Relaxed point defects in Ag2CuSnS4 (I-42m)

Each is one defect in a periodic cell, named by the atoms that it adds and removes. Nearby atoms may have rearranged, and its site needn't be the most stable one. Unless it was free, the lattice is the bulk crystal's, which may come from another functional.

One Ag vacancy (Ag11Cu6S24Sn6), relaxed in r2SCAN+rVV10:
47
Lattice="8.0803 2.6934 5.9927 -2.6934 -8.0803 5.9927 13.4672 2.6934 -5.9927" pbc="T T T"
S 12.164 1.446 -4.613
Ag 16.061 2.764 -3.061
Ag 13.468 0.045 -2.997
S 12.06 -1.267 -1.39
S 9.527 1.276 -1.383
S 14.89 1.301 -1.366
S 17.41 4.102 -1.392
Cu 10.794 -5.339 0.037
Sn 8.122 -2.676 0.023
Sn 13.414 -2.716 0.036
Cu 5.39 -0.015 0.016
Cu 10.751 -0.041 0.029
Cu 16.148 -0.001 0.006
Sn 13.436 2.744 -0.029
S 6.656 -4.113 1.351
S 11.917 -3.972 1.439
S 9.614 -1.407 1.423
S 4.074 -1.269 1.389
S 14.862 -1.277 1.378
S 6.711 1.24 1.388
S 12.062 1.278 1.363
S 17.447 1.273 1.376
Ag 2.671 -5.395 3
Ag 5.389 -2.689 2.99
Ag 8.206 -0.061 2.962
Ag 13.391 -0.062 3.046
Ag 10.779 2.672 3.008
Ag 16.149 2.684 3.012
Ag 8.116 -5.285 3.05
S 9.489 -3.851 4.542
S 1.405 -6.804 4.648
S 3.97 -3.977 4.623
S 12.059 -1.519 4.553
S 6.819 -1.403 4.603
S 17.568 -1.433 4.596
S 9.351 1.424 4.649
S 14.73 1.386 4.621
Cu 8.132 -2.714 5.941
Cu 13.42 -2.657 5.949
Sn 5.403 -5.399 5.99
Sn 5.386 0.009 5.98
Sn 10.797 -0.037 5.969
S 6.837 -3.974 7.344
S 12.196 -3.968 7.375
S 9.341 -1.405 7.375
Ag 2.684 -5.414 8.965
Ag 5.409 -2.713 8.984
